Relaxed structures: Au2Al with Ag on 5 of 16 Au sites

The cell and atoms relaxed within their starting symmetry. The learned potential PET-MAD chose the sites of any additives.

The crystal (Ag5Al8Au11), relaxed in r2SCAN:
24
Lattice="6.427 -0.0003 -0.0087 3.2134 6.7881 -0.0035 3.2018 0.0011 9.0638" pbc="T T T"
Ag 3.944 0.979 0.65
Au 0.863 1.085 0.755
Ag 7.293 4.053 0.839
Au 3.97 3.955 1.13
Al 8.873 5.942 1.96
Al 5.596 5.866 2.127
Al 5.682 2.502 2.426
Al 2.364 2.453 2.574
Au 4.079 0.634 3.433
Au 7.182 0.537 3.571
Au 7.217 4.334 3.669
Ag 3.936 4.419 3.931
Ag 5.569 2.402 5.168
Au 8.877 2.367 5.258
Au 5.705 6.1 5.51
Au 8.769 6.234 5.66
Al 7.261 4.227 6.431
Al 10.434 4.34 6.681
Al 7.303 0.84 6.951
Al 3.952 0.967 7.099
Au 5.708 2.762 7.939
Au 8.74 2.836 8.074
Au 12.063 5.864 8.34
Ag 8.725 5.77 8.446
